Relaxed structures from a DFT study of interstitial Cr at the Frank partial of interstitial type in Si (Fd-3m)

They can include metastable forms and reference structures, such as a clean host or a free molecule. Learned potentials proposed many of the starting structures, and made any amorphous part.

The host after the guest has left (Si624), relaxed in r2SCAN:
624
Lattice="20.0514 -20.3168 -0.0005 20.2121 20.3168 -0.0013 0 0 15.3992" pbc="T T T"
Si 25.362 -12.384 0.024
Si 18.651 -9.76 0.018
Si 14.117 -9.168 0.001
Si 20.9 -9.007 0.039
Si 14.135 -6.776 0.038
Si 32.248 -3.882 0.033
Si 27.791 2.978 0.03
Si 23.305 5.94 0.025
Si 18.8 9.018 0.036
Si 21.046 9.775 0.006
Si 14.344 12.394 0.05
Si 16.622 12.955 0.009
Si 25.381 -10.039 0.063
Si 27.667 -9.508 0.111
Si 27.667 -7.121 0.133
Si 20.927 -6.655 0.076
Si 23.207 -5.959 0.101
Si 16.369 -5.904 0.062
Si 23.248 -3.58 0.136
Si 16.38 -3.524 0.108
Si 11.803 -2.814 0.114
Si 18.655 -2.741 0.113
Si 18.667 -0.368 0.15
Si 20.917 0.386 0.116
Si 21.003 2.759 0.084
Si 16.447 3.6 0.122
Si 23.27 3.561 0.051
Si 16.494 5.975 0.093
Si 9.778 6.56 0.134
Si 18.771 6.668 0.062
Si 12.045 7.132 0.122
Si 12.045 9.511 0.118
Si 14.327 10.05 0.071
Si 29.923 -6.519 0.211
Si 25.531 -2.841 0.17
Si 25.362 -0.408 0.156
Si 14.163 2.887 0.159
Si 9.758 4.164 0.175
Si 29.936 -4.095 0.344
Si 14.175 0.467 0.266
Si 11.915 -0.298 0.419
Si 27.479 0.582 0.508
Si 8.31 -1.338 1.478
Si 6.023 -1.135 1.606
Si 31.292 1.292 1.593
Si 33.743 -1.135 1.708
Si 5.958 1.127 1.662
Si 33.606 1.127 1.687
Si 3.848 1.957 1.75
Si 22.101 18.351 1.743
Si 19.748 -19.147 1.769
Si 17.56 -15.998 1.848
Si 6.391 -4.765 1.841
Si 8.51 -3.634 1.839
Si 35.857 -1.953 1.77
Si 37.811 1.976 1.761
Si 31.175 3.624 1.821
Si 33.297 4.767 1.836
Si 22.137 16.01 1.841
Si 19.956 19.159 1.767
Si 24.118 -16.06 1.875
Si 19.755 -15.203 1.863
Si 26.443 -13.251 1.947
Si 13.074 -13.22 1.864
Si 19.756 -12.87 1.901
Si 15.259 -12.24 1.889
Si 21.991 -12.138 1.922
Si 15.272 -9.881 1.923
Si 10.811 -9.568 1.884
Si 17.5 -9.024 1.945
Si 10.858 -7.191 1.883
Si 35.631 -4.253 1.903
Si 26.628 3.79 1.916
Si 6.362 4.741 1.901
Si 26.666 6.171 1.906
Si 28.834 7.239 1.867
Si 22.191 9.042 1.933
Si 28.886 9.61 1.876
Si 24.418 9.904 1.909
Si 17.713 12.15 1.932
Si 24.431 12.258 1.883
Si 19.945 12.885 1.902
Si 26.618 13.227 1.861
Si 19.943 15.215 1.867
Si 28.744 -10.442 2.038
Si 22.019 -9.801 1.961
Si 24.296 -9.169 1.988
Si 24.327 -6.8 2.022
Si 17.518 -6.662 1.984
Si 12.98 -6.032 1.966
Si 19.779 -5.886 2.002
Si 33.337 -4.741 1.956
Si 12.969 -3.596 2.03
Si 19.805 -3.523 2.037
Si 15.229 -2.74 2.041
Si 22.003 -0.408 2.05
Si 24.208 0.381 2.036
Si 24.411 2.789 1.976
Si 19.87 3.533 2.019
Si 19.909 5.897 1.989
Si 13.11 6.199 2.049
Si 22.167 6.683 1.96
Si 15.389 6.821 2.017
Si 8.694 7.495 2.044
Si 15.414 9.183 1.993
Si 17.688 9.815 1.961
Si 10.965 10.42 2.046
Si 13.263 13.249 1.98
Si 31.018 -7.526 2.078
Si 26.613 -6.172 2.053
Si 26.657 -3.75 2.103
Si 22.087 -2.783 2.052
Si 17.562 0.421 2.103
Si 17.586 2.797 2.05
Si 10.791 3.155 2.134
Si 13.07 3.794 2.077
Si 15.3 -0.345 2.166
Si 28.935 -3.14 2.44
Si 10.878 0.718 2.421
Si 27.534 0.619 2.998
Si 8.831 -0.066 3.341
Si 5.044 -1.925 3.552
Si 31.014 0.093 3.573
Si 7.156 1.597 3.582
Si 34.643 1.924 3.606
Si 20.76 -18.344 3.697
Si 32.628 -1.616 3.675
Si 2.89 -1.156 3.659
Si 36.861 -1.149 3.693
Si 2.847 1.156 3.674
Si 36.804 1.165 3.674
Si 27.843 2.947 3.743
Si 29.968 4.184 3.747
Si 18.946 18.353 3.696
Si 20.829 -16.002 3.784
Si 23.045 -15.263 3.803
Si 16.461 -15.234 3.776
Si 23.077 -12.95 3.844
Si 16.43 -12.911 3.81
Si 18.643 -12.1 3.829
Si 11.957 -10.231 3.81
Si 9.711 -6.539 3.8
Si 5.187 -4.214 3.758
Si 9.731 -4.15 3.787
Si 29.002 -0.964 3.792
Si 25.501 -0.398 3.843
Si 7.444 3.882 3.822
Si 34.503 4.22 3.757
Si 29.988 6.569 3.78
Si 32.124 7.722 3.789
Si 25.571 9.208 3.843
Si 27.74 10.257 3.807
Si 21.054 12.116 3.829
Si 27.787 12.62 3.792
Si 23.265 12.927 3.807
Si 23.23 15.247 3.772
Si 16.656 15.265 3.825
Si 18.869 16.011 3.79
Si 25.356 -12.395 3.872
Si 25.373 -10.053 3.91
Si 18.653 -9.758 3.867
Si 14.118 -9.167 3.85
Si 20.903 -9.005 3.888
Si 14.137 -6.775 3.888
Si 20.933 -6.652 3.922
Si 23.214 -5.956 3.945
Si 16.371 -5.902 3.913
Si 32.264 -3.898 3.896
Si 21.021 2.756 3.946
Si 23.293 3.551 3.919
Si 23.316 5.93 3.887
Si 16.493 5.977 3.944
Si 18.77 6.67 3.915
Si 25.544 6.824 3.867
Si 18.799 9.02 3.887
Si 21.045 9.776 3.859
Si 14.328 10.044 3.92
Si 14.349 12.386 3.898
Si 16.624 12.952 3.858
Si 27.656 -9.527 3.958
Si 27.665 -7.147 3.977
Si 29.955 -6.669 4.046
Si 23.26 -3.573 3.975
Si 16.383 -3.522 3.96
Si 11.802 -2.814 3.965
Si 25.549 -2.841 3.99
Si 18.659 -2.739 3.967
Si 18.695 -0.366 4.026
Si 20.962 0.383 4.008
Si 14.162 2.89 4.011
Si 16.447 3.601 3.976
Si 9.756 4.163 4.025
Si 9.777 6.559 3.984
Si 12.044 7.131 3.974
Si 12.046 9.508 3.97
Si 14.173 0.469 4.12
Si 29.98 -4.323 4.176
Si 11.913 -0.297 4.271
Si 8.305 -1.337 5.327
Si 6.018 -1.134 5.455
Si 5.955 1.127 5.512
Si 31.501 1.373 5.478
Si 19.748 -19.147 5.619
Si 35.919 -1.969 5.64
Si 33.824 -1.137 5.59
Si 33.768 1.131 5.562
Si 3.844 1.957 5.6
Si 37.811 1.975 5.611
Si 22.097 18.354 5.594
Si 19.95 19.159 5.62
Si 24.115 -16.06 5.725
Si 17.556 -15.999 5.698
Si 19.751 -15.206 5.713
Si 13.083 -13.207 5.714
Si 15.266 -12.232 5.739
Si 10.811 -9.577 5.735
Si 10.859 -7.197 5.734
Si 6.39 -4.764 5.692
Si 8.508 -3.633 5.689
Si 31.182 3.666 5.674
Si 33.304 4.785 5.687
Si 28.842 7.211 5.718
Si 28.889 9.592 5.728
Si 24.43 12.259 5.736
Si 26.616 13.228 5.713
Si 19.943 15.217 5.719
Si 22.135 16.013 5.692
Si 26.44 -13.253 5.797
Si 19.752 -12.875 5.751
Si 21.986 -12.147 5.772
Si 15.277 -9.874 5.773
Si 22.01 -9.812 5.811
Si 24.284 -9.188 5.836
Si 17.506 -9.017 5.795
Si 17.527 -6.655 5.832
Si 12.98 -6.035 5.817
Si 33.357 -4.76 5.804
Si 35.648 -4.263 5.757
Si 24.479 2.764 5.829
Si 26.745 3.583 5.774
Si 6.36 4.739 5.751
Si 19.911 5.896 5.841
Si 26.728 6.036 5.764
Si 22.172 6.678 5.813
Si 22.192 9.039 5.786
Si 15.413 9.183 5.846
Si 17.686 9.817 5.812
Si 24.417 9.905 5.765
Si 17.711 12.151 5.785
Si 19.943 12.886 5.752
Si 13.272 13.233 5.831
Si 28.743 -10.445 5.889
Si 24.31 -6.826 5.868
Si 26.588 -6.21 5.896
Si 19.791 -5.878 5.85
Si 26.634 -3.804 5.929
Si 12.969 -3.598 5.88
Si 19.825 -3.513 5.884
Si 22.117 -2.78 5.898
Si 15.229 -2.74 5.892
Si 22.19 -0.403 5.893
Si 24.49 0.372 5.874
Si 17.591 2.797 5.902
Si 19.877 3.533 5.872
Si 13.068 3.795 5.928
Si 13.108 6.2 5.902
Si 15.387 6.822 5.869
Si 8.693 7.494 5.895
Si 10.97 10.401 5.915
Si 31.031 -7.556 5.961
Si 15.3 -0.344 6.018
Si 17.564 0.42 5.957
Si 10.789 3.156 5.984
Si 28.954 -3.389 6.156
Si 29.021 -1.027 6.267
Si 10.875 0.718 6.27
Si 8.827 -0.066 7.189
Si 30.94 -0.017 7.257
Si 5.041 -1.923 7.402
Si 7.152 1.597 7.433
Si 32.626 -1.633 7.502
Si 2.887 -1.155 7.51
Si 2.845 1.158 7.526
Si 34.711 1.94 7.491
Si 20.757 -18.343 7.55
Si 20.828 -16.001 7.635
Si 16.464 -15.228 7.627
Si 9.71 -6.542 7.648
Si 5.186 -4.212 7.608
Si 9.73 -4.152 7.635
Si 36.884 -1.15 7.567
Si 36.853 1.164 7.551
Si 29.965 4.16 7.62
Si 34.507 4.231 7.612
Si 29.985 6.553 7.638
Si 32.122 7.715 7.642
Si 27.788 12.614 7.639
Si 23.228 15.251 7.621
Si 18.872 16.01 7.646
Si 18.963 18.351 7.563
Si 23.045 -15.263 7.653
Si 16.432 -12.907 7.662
Si 23.077 -12.95 7.695
Si 25.356 -12.394 7.723
Si 18.645 -12.099 7.68
Si 11.957 -10.236 7.662
Si 18.652 -9.759 7.718
Si 14.119 -9.168 7.7
Si 20.9 -9.009 7.738
Si 14.139 -6.775 7.737
Si 32.272 -3.91 7.73
Si 27.916 2.789 7.718
Si 7.442 3.882 7.672
Si 23.332 5.914 7.73
Si 25.571 6.777 7.694
Si 18.797 9.021 7.737
Si 25.584 9.176 7.678
Si 21.043 9.777 7.707
Si 27.742 10.249 7.653
Si 21.052 12.117 7.679
Si 16.626 12.95 7.714
Si 23.262 12.932 7.655
Si 16.66 15.262 7.684
Si 25.373 -10.052 7.761
Si 27.658 -9.524 7.81
Si 27.662 -7.142 7.83
Si 20.929 -6.658 7.773
Si 23.209 -5.971 7.795
Si 16.375 -5.901 7.761
Si 23.256 -3.594 7.824
Si 16.39 -3.52 7.807
Si 11.801 -2.815 7.814
Si 18.67 -2.738 7.812
Si 21.03 0.378 7.824
Si 21.045 2.751 7.787
Si 23.324 3.532 7.761
Si 16.446 3.602 7.823
Si 16.492 5.977 7.794
Si 9.775 6.559 7.835
Si 18.769 6.671 7.763
Si 12.044 7.126 7.831
Si 12.047 9.5 7.836
Si 14.328 10.043 7.775
Si 14.35 12.385 7.756
Si 29.949 -6.644 7.915
Si 25.545 -2.892 7.852
Si 25.568 -0.469 7.862
Si 18.738 -0.366 7.853
Si 14.161 2.89 7.86
Si 9.754 4.163 7.875
Si 29.983 -4.282 8.04
Si 27.854 0.235 7.975
Si 14.169 0.469 7.967
Si 11.91 -0.298 8.119
Si 8.305 -1.337 9.175
Si 31.4 1.31 9.232
Si 6.019 -1.133 9.305
Si 33.784 -1.13 9.434
Si 5.952 1.127 9.364
Si 33.69 1.131 9.364
Si 19.765 -19.146 9.485
Si 17.558 -15.995 9.55
Si 6.39 -4.765 9.539
Si 8.507 -3.634 9.537
Si 35.887 -1.961 9.491
Si 3.841 1.957 9.453
Si 37.834 1.979 9.484
Si 31.182 3.623 9.525
Si 33.298 4.77 9.543
Si 22.136 16.016 9.543
Si 22.104 18.355 9.452
Si 19.96 19.161 9.484
Si 24.116 -16.06 9.576
Si 19.753 -15.203 9.564
Si 26.441 -13.251 9.648
Si 13.077 -13.218 9.566
Si 19.755 -12.872 9.602
Si 15.261 -12.238 9.59
Si 21.989 -12.143 9.623
Si 15.274 -9.879 9.623
Si 10.811 -9.578 9.585
Si 17.503 -9.021 9.645
Si 10.86 -7.198 9.582
Si 35.639 -4.258 9.609
Si 6.36 4.741 9.601
Si 26.723 6.033 9.623
Si 22.174 6.675 9.649
Si 28.839 7.209 9.571
Si 22.194 9.037 9.627
Si 28.888 9.589 9.577
Si 24.421 9.897 9.595
Si 17.712 12.151 9.639
Si 24.432 12.254 9.574
Si 19.943 12.886 9.604
Si 26.616 13.227 9.558
Si 19.945 15.217 9.572
Si 28.743 -10.441 9.742
Si 22.013 -9.808 9.662
Si 24.288 -9.181 9.688
Si 24.313 -6.818 9.721
Si 17.524 -6.659 9.683
Si 12.981 -6.035 9.665
Si 19.787 -5.882 9.701
Si 33.346 -4.752 9.657
Si 12.971 -3.598 9.727
Si 19.821 -3.518 9.734
Si 22.112 -2.787 9.748
Si 15.232 -2.741 9.737
Si 24.475 2.75 9.691
Si 17.593 2.795 9.743
Si 19.88 3.53 9.708
Si 26.742 3.581 9.652
Si 19.914 5.894 9.682
Si 15.386 6.822 9.719
Si 8.693 7.496 9.746
Si 15.413 9.183 9.698
Si 17.686 9.817 9.663
Si 13.263 13.241 9.685
Si 31.019 -7.534 9.824
Si 26.594 -6.201 9.755
Si 26.63 -3.793 9.789
Si 22.151 -0.409 9.765
Si 17.575 0.419 9.782
Si 24.428 0.353 9.776
Si 10.789 3.156 9.833
Si 13.068 3.794 9.778
Si 13.108 6.198 9.756
Si 10.966 10.415 9.773
Si 28.909 -3.171 9.926
Si 15.308 -0.345 9.854
Si 28.817 -0.725 10.141
Si 10.873 0.719 10.118
Si 8.828 -0.066 11.038
Si 30.857 0.045 11.103
Si 5.048 -1.924 11.254
Si 32.55 -1.602 11.332
Si 7.155 1.598 11.281
Si 34.643 1.928 11.314
Si 20.765 -18.341 11.414
Si 2.896 -1.155 11.366
Si 36.863 -1.147 11.414
Si 2.852 1.158 11.386
Si 36.804 1.166 11.388
Si 18.947 18.353 11.412
Si 20.832 -15.998 11.485
Si 23.049 -15.259 11.504
Si 16.46 -15.233 11.479
Si 16.428 -12.911 11.512
Si 23.08 -12.946 11.546
Si 18.642 -12.101 11.53
Si 11.956 -10.237 11.512
Si 9.711 -6.541 11.496
Si 5.188 -4.213 11.457
Si 9.731 -4.151 11.483
Si 7.444 3.883 11.522
Si 29.961 4.154 11.471
Si 34.502 4.222 11.464
Si 29.987 6.549 11.487
Si 25.551 6.807 11.53
Si 32.12 7.713 11.492
Si 25.575 9.196 11.519
Si 27.74 10.254 11.5
Si 21.054 12.115 11.526
Si 27.787 12.617 11.486
Si 23.264 12.93 11.496
Si 23.231 15.249 11.468
Si 16.654 15.266 11.534
Si 18.868 16.011 11.496
Si 25.36 -12.387 11.574
Si 25.377 -10.043 11.612
Si 18.651 -9.76 11.568
Si 14.117 -9.17 11.55
Si 20.9 -9.009 11.589
Si 14.137 -6.777 11.587
Si 20.927 -6.658 11.625
Si 23.206 -5.968 11.648
Si 16.372 -5.903 11.611
Si 32.247 -3.884 11.575
Si 21.024 2.753 11.633
Si 27.881 2.831 11.623
Si 23.298 3.544 11.6
Si 23.319 5.924 11.574
Si 16.493 5.975 11.64
Si 18.769 6.669 11.607
Si 18.799 9.019 11.584
Si 21.044 9.776 11.551
Si 14.326 10.048 11.625
Si 14.345 12.39 11.606
Si 16.622 12.953 11.565
Si 27.662 -9.512 11.662
Si 27.659 -7.127 11.686
Si 29.923 -6.545 11.748
Si 23.248 -3.591 11.679
Si 16.385 -3.523 11.656
Si 25.535 -2.879 11.715
Si 11.802 -2.815 11.662
Si 18.663 -2.741 11.661
Si 18.7 -0.369 11.699
Si 20.968 0.38 11.668
Si 14.162 2.886 11.706
Si 16.446 3.6 11.667
Si 9.756 4.164 11.725
Si 9.777 6.561 11.685
Si 12.043 7.132 11.683
Si 12.045 9.511 11.689
Si 29.932 -4.135 11.847
Si 25.512 -0.454 11.763
Si 14.172 0.466 11.807
Si 11.913 -0.298 11.962
Si 27.764 0.316 12.018
Si 8.312 -1.336 13.026
Si 31.359 1.32 13.106
Si 6.025 -1.134 13.156
Si 5.962 1.127 13.215
Si 33.653 1.137 13.216
Si 19.737 -19.146 13.33
Si 35.847 -1.949 13.331
Si 33.732 -1.124 13.269
Si 3.854 1.96 13.305
Si 37.795 1.975 13.327
Si 22.103 18.351 13.298
Si 19.958 19.16 13.327
Si 24.12 -16.056 13.426
Si 17.559 -15.999 13.398
Si 19.754 -15.204 13.413
Si 13.075 -13.218 13.417
Si 15.26 -12.238 13.44
Si 10.81 -9.574 13.433
Si 10.858 -7.196 13.431
Si 6.392 -4.763 13.389
Si 8.51 -3.633 13.386
Si 31.17 3.634 13.385
Si 33.295 4.77 13.396
Si 28.836 7.219 13.416
Si 28.887 9.597 13.424
Si 24.412 9.913 13.438
Si 24.43 12.264 13.421
Si 26.617 13.229 13.407
Si 19.944 15.215 13.42
Si 22.137 16.01 13.392
Si 26.445 -13.246 13.498
Si 19.754 -12.873 13.452
Si 21.989 -12.142 13.473
Si 15.273 -9.88 13.473
Si 22.014 -9.806 13.512
Si 24.289 -9.175 13.539
Si 17.502 -9.022 13.495
Si 17.521 -6.66 13.533
Si 12.98 -6.035 13.515
Si 33.331 -4.738 13.499
Si 35.627 -4.25 13.454
Si 24.43 2.777 13.534
Si 26.674 3.682 13.482
Si 6.364 4.744 13.451
Si 19.906 5.897 13.531
Si 26.692 6.1 13.463
Si 22.163 6.683 13.496
Si 22.19 9.043 13.475
Si 15.415 9.183 13.546
Si 17.688 9.815 13.512
Si 17.713 12.15 13.486
Si 19.945 12.884 13.452
Si 13.256 13.254 13.53
Si 28.745 -10.434 13.59
Si 24.312 -6.811 13.574
Si 26.591 -6.186 13.611
Si 19.783 -5.884 13.552
Si 12.968 -3.598 13.577
Si 19.813 -3.52 13.586
Si 22.099 -2.784 13.602
Si 15.228 -2.742 13.587
Si 22.069 -0.406 13.605
Si 17.549 0.42 13.631
Si 24.307 0.379 13.601
Si 17.583 2.796 13.592
Si 19.866 3.534 13.555
Si 13.071 3.79 13.626
Si 13.111 6.194 13.601
Si 15.389 6.82 13.567
Si 8.697 7.501 13.595
Si 10.958 10.453 13.613
Si 31.002 -7.475 13.657
Si 26.619 -3.775 13.653
Si 15.292 -0.346 13.704
Si 10.791 3.155 13.682
Si 28.88 -3.103 13.834
Si 10.881 0.717 13.968
Si 28.716 -0.645 14.2
Si 8.835 -0.067 14.89
Si 30.821 0.054 14.994
Si 5.048 -1.925 15.102
Si 7.162 1.597 15.133
Si 20.763 -18.341 15.25
Si 32.525 -1.597 15.185
Si 2.896 -1.156 15.21
Si 36.855 -1.148 15.248
Si 2.849 1.156 15.225
Si 36.778 1.165 15.242
Si 34.608 1.919 15.179
Si 20.833 -15.998 15.334
Si 16.463 -15.236 15.326
Si 9.711 -6.538 15.346
Si 5.189 -4.215 15.307
Si 9.732 -4.149 15.334
Si 29.947 4.179 15.322
Si 34.506 4.218 15.31
Si 29.983 6.567 15.337
Si 32.12 7.72 15.341
Si 27.739 10.261 15.348
Si 27.787 12.622 15.336
Si 23.233 15.245 15.32
Si 18.865 16.011 15.341
Si 18.941 18.353 15.251
Si 23.049 -15.258 15.353
Si 16.428 -12.913 15.361
Si 23.082 -12.944 15.395
Si 18.641 -12.101 15.38
Si 11.955 -10.233 15.361
Si 7.446 3.883 15.372
Si 25.524 6.854 15.374
Si 25.562 9.227 15.366
Si 21.055 12.115 15.377
Si 23.267 12.925 15.352
Si 16.649 15.269 15.377
